Relaxed surfaces of Tl2Ni2O7 (Imma)

Miller indices refer to the conventional cell with roughly a = 7.0 Å, b = 9.8 Å, c = 7.1 Å. A slab's termination, or an adsorbate's site, needn't be the most stable one. Unless it was free, the lattice is the bulk crystal's, which may come from another functional.

A (110) slab (8 Ni, 28 O and 8 Tl atoms), relaxed in r2SCAN+U with the first 18 atoms held:
44
Lattice="6.9028 0 0 -3.3093 6.0578 0 0 0 25.1621" pbc="T T F"
O 5.073 0.572 10.838
O 1.861 0.771 11.27
O 0.128 4.533 11.315
Tl 0.05 2.018 11.817
Tl 3.502 2.018 11.817
Ni -1.604 5.047 11.817
Ni 1.847 5.047 11.817
O 3.566 5.56 12.32
O -1.761 3.264 12.365
O 1.93 3.463 12.797
O 4.675 0.116 13.217
O -1.284 5.37 13.636
O 3.081 1.753 14.114
O 0.311 2.035 14.068
Tl -1.651 3.027 14.616
Ni 1.8 3.027 14.616
Tl -3.306 6.056 14.616
Ni 0.146 6.056 14.616
O 5.009 2.227 7.427
O 4.887 3.492 7.687
O 2.091 3.159 8.091
O 3.669 0.124 8.364
O 3.169 5.821 8.448
Tl 1.662 0.95 8.86
Ni 5.175 1.097 9.035
Ni 3.516 3.973 9.046
Tl 0.344 4.165 9.019
O -0.223 2.089 9.539
O 3.91 2.295 9.657
O -1.913 4.734 9.948
O 2.312 3.96 10.448
O 0.542 4.308 15.051
O 3.308 4.012 15.178
O 4.916 0.752 15.582
O -1.043 5.786 16.076
O 1.594 2.728 16.584
O 0.106 0.45 17.148
O -1.499 2.923 17.135
Ni 1.833 1.074 17.219
Tl 0.125 4.299 17.291
Ni 5.199 1.025 17.435
Tl 3.394 3.931 17.468
O 3.449 1.49 17.902
O 1.727 5.34 18.154

A (100) slab (12 Ni, 42 O and 12 Tl atoms), relaxed in r2SCAN+U:
66
Lattice="7.0435 0 0 0 9.6956 0 0 0 24.6812" pbc="T T F"
Tl 4.927 7.272 6.655
O 4.102 0.809 7.47
O 4.102 4.039 7.47
Ni 4.529 2.424 7.711
O 2.713 6.14 7.669
O 2.713 8.404 7.669
O 2.053 7.272 8.147
O 5.899 2.424 8.846
O 5.213 5.835 8.812
O 5.213 8.709 8.812
O 1.862 0.897 8.88
O 1.862 3.951 8.88
Ni 3.496 4.94 8.931
Ni 3.496 9.604 8.931
Tl 6.962 0.168 8.986
Tl 6.962 4.68 8.986
O 3.971 1.139 10.301
O 3.971 3.709 10.301
O 3.16 6.025 10.383
O 3.16 8.519 10.383
Tl 1.912 2.424 10.544
Tl 5.363 7.272 10.584
Ni 5.279 2.424 10.659
Ni 1.838 7.272 10.66
O 0.492 6.01 10.854
O 0.492 8.533 10.854
O 6.6 1.159 10.964
O 6.6 3.689 10.964
O 1.655 0.977 12.341
O 4.537 2.424 12.341
O 1.655 3.871 12.341
Ni 0.038 4.852 12.341
Tl 3.552 4.858 12.341
O 5.473 5.811 12.341
O 2.476 7.272 12.341
O 5.473 8.733 12.341
Ni 0.038 9.691 12.341
Tl 3.552 9.685 12.341
O 6.6 1.159 13.718
O 6.6 3.689 13.718
O 0.492 6.01 13.828
O 0.492 8.533 13.828
Ni 5.279 2.424 14.022
Ni 1.838 7.272 14.021
Tl 1.912 2.424 14.137
Tl 5.363 7.272 14.097
O 3.16 6.025 14.298
O 3.16 8.519 14.298
O 3.971 1.139 14.38
O 3.971 3.709 14.38
Tl 6.962 0.168 15.695
Tl 6.962 4.68 15.695
O 1.862 0.897 15.801
O 5.899 2.424 15.835
O 1.862 3.951 15.801
Ni 3.496 4.94 15.75
Ni 3.496 9.604 15.75
O 5.213 5.835 15.869
O 5.213 8.709 15.869
O 2.053 7.272 16.534
Ni 4.529 2.424 16.97
O 2.713 6.14 17.012
O 2.713 8.404 17.012
O 4.102 0.809 17.211
O 4.102 4.039 17.211
Tl 4.927 7.272 18.026

A (001) slab (12 Ni, 42 O and 12 Tl atoms), relaxed in r2SCAN+U with the first 26 atoms held:
66
Lattice="6.8541 0 0 0 9.6956 0 0 0 24.9652" pbc="T T F"
O 2.006 5.988 10.722
O 4.848 5.988 10.722
O 2.006 8.555 10.722
O 4.848 8.555 10.722
Tl 0 0 11.163
Ni 3.427 0 11.163
Tl 0 4.848 11.163
Ni 3.427 4.848 11.163
O 2.006 1.141 11.605
O 4.848 1.141 11.605
O 2.006 3.707 11.605
O 4.848 3.707 11.605
O 0 2.424 12.201
O 3.427 5.797 12.776
O 3.427 8.747 12.776
Ni 1.714 2.424 12.924
Ni 5.141 2.424 12.924
Tl 1.714 7.272 12.924
Tl 5.141 7.272 12.924
O 0 5.797 13.072
O 0 8.747 13.072
O 3.427 2.424 13.648
O 1.421 1.141 14.243
O 5.433 1.141 14.243
O 1.421 3.707 14.243
O 5.433 3.707 14.243
O 1.7 0.726 7.403
O 1.7 4.122 7.403
O 1.297 6.562 7.601
O 1.297 7.982 7.601
Tl 3.495 5.198 7.708
Tl 3.495 9.345 7.708
Ni 0.218 5.072 7.94
Ni 0.218 9.472 7.94
O 5.475 5.958 8.015
O 5.475 8.585 8.015
O 3.43 7.272 8.76
O 6.715 1.055 9.179
Tl 1.716 2.424 9.201
O 6.715 3.792 9.179
Ni 1.724 7.272 9.427
Ni 5.143 7.272 9.4
O 3.433 0.919 9.523
O 3.433 3.929 9.523
Tl 5.05 2.424 9.754
O 0.007 7.272 10.091
Ni 0.02 0.05 14.731
Ni 0.02 4.798 14.731
Tl 3.391 4.859 14.803
Tl 3.391 9.684 14.803
O 1.405 5.971 15.137
O 1.405 8.573 15.137
O 5.441 5.904 15.172
O 5.441 8.64 15.172
O 3.463 7.272 15.709
Tl 1.706 2.424 16.304
Tl 5.171 2.424 16.279
Ni 5.315 7.272 16.261
O 0.018 0.913 16.373
O 0.018 3.934 16.373
Ni 1.674 7.272 16.41
O 3.44 1.048 16.637
O 3.44 3.8 16.637
O 6.815 7.272 17.046
O 2.252 6.623 18.07
O 2.252 7.92 18.07

A (121) slab (12 Ni, 42 O and 12 Tl atoms), relaxed in r2SCAN+U with the first 24 atoms held:
66
Lattice="6.9028 0 0 -0.1906 9.8262 0 0 0 24.5558" pbc="T T F"
O 4.67 5.481 10.455
O 3.076 3.624 10.65
O 0.306 3.419 10.848
O -0.032 6.496 10.843
Ni 1.795 2.291 10.963
Tl 5.246 2.291 10.963
Ni 1.7 7.205 10.963
Ni 5.151 7.205 10.963
O 3.285 1.164 11.078
O 3.432 7.913 11.083
O 0.514 0.959 11.276
O 5.633 8.928 11.471
O 1.379 8.506 12.274
O 1.856 6.051 12.429
O 1.925 2.969 12.707
Tl 0.045 4.715 12.688
Tl 3.497 4.715 12.688
O 5.068 6.461 12.67
Ni -0.05 9.628 12.688
Tl 3.401 9.628 12.688
O 5.137 3.379 12.948
O 5.614 0.924 13.103
O 1.36 0.502 13.905
O 6.479 8.471 14.101
O 3.632 8.388 7.246
O 0.014 2.596 7.288
O 6.363 8.693 7.255
O 3.452 1.909 7.376
O 6.697 6.25 7.554
Tl 1.87 7.046 7.584
Ni 5.17 7.371 7.639
Ni 5.178 2.36 7.654
Ni 1.769 2.487 7.686
O 3.914 5.957 7.801
O 2.131 4.153 8.098
O 4.961 3.73 8.82
O 5.296 1.131 9.038
Tl 3.284 9.721 9.043
O 1.623 1.545 9.187
Ni 3.479 4.818 9.231
Tl -0.011 4.856 9.176
O 5.118 7.992 9.296
Tl -0.154 9.589 9.285
O 1.565 8.357 9.5
O 2.048 5.908 9.687
O 3.581 1.574 14.25
Ni 1.869 2.217 14.402
Ni 5.305 2.251 14.439
Ni 5.182 7.109 14.42
O 3.763 8.347 14.391
Tl 1.689 7.252 14.455
O 0.136 2.88 14.566
O 3.756 5.904 14.63
O 6.697 5.975 14.574
O 2.363 3.912 14.866
O 4.985 3.628 15.754
Tl 0.28 0.01 15.929
O 5.411 1.095 16.008
Ni 3.556 4.76 15.989
Tl 3.489 0.111 16.061
O 1.824 1.644 16.185
Tl 0.252 4.448 16.166
O 5.045 7.171 16.355
O 1.688 8.513 16.377
O 2.058 5.501 16.743
O 4.95 5.935 16.844
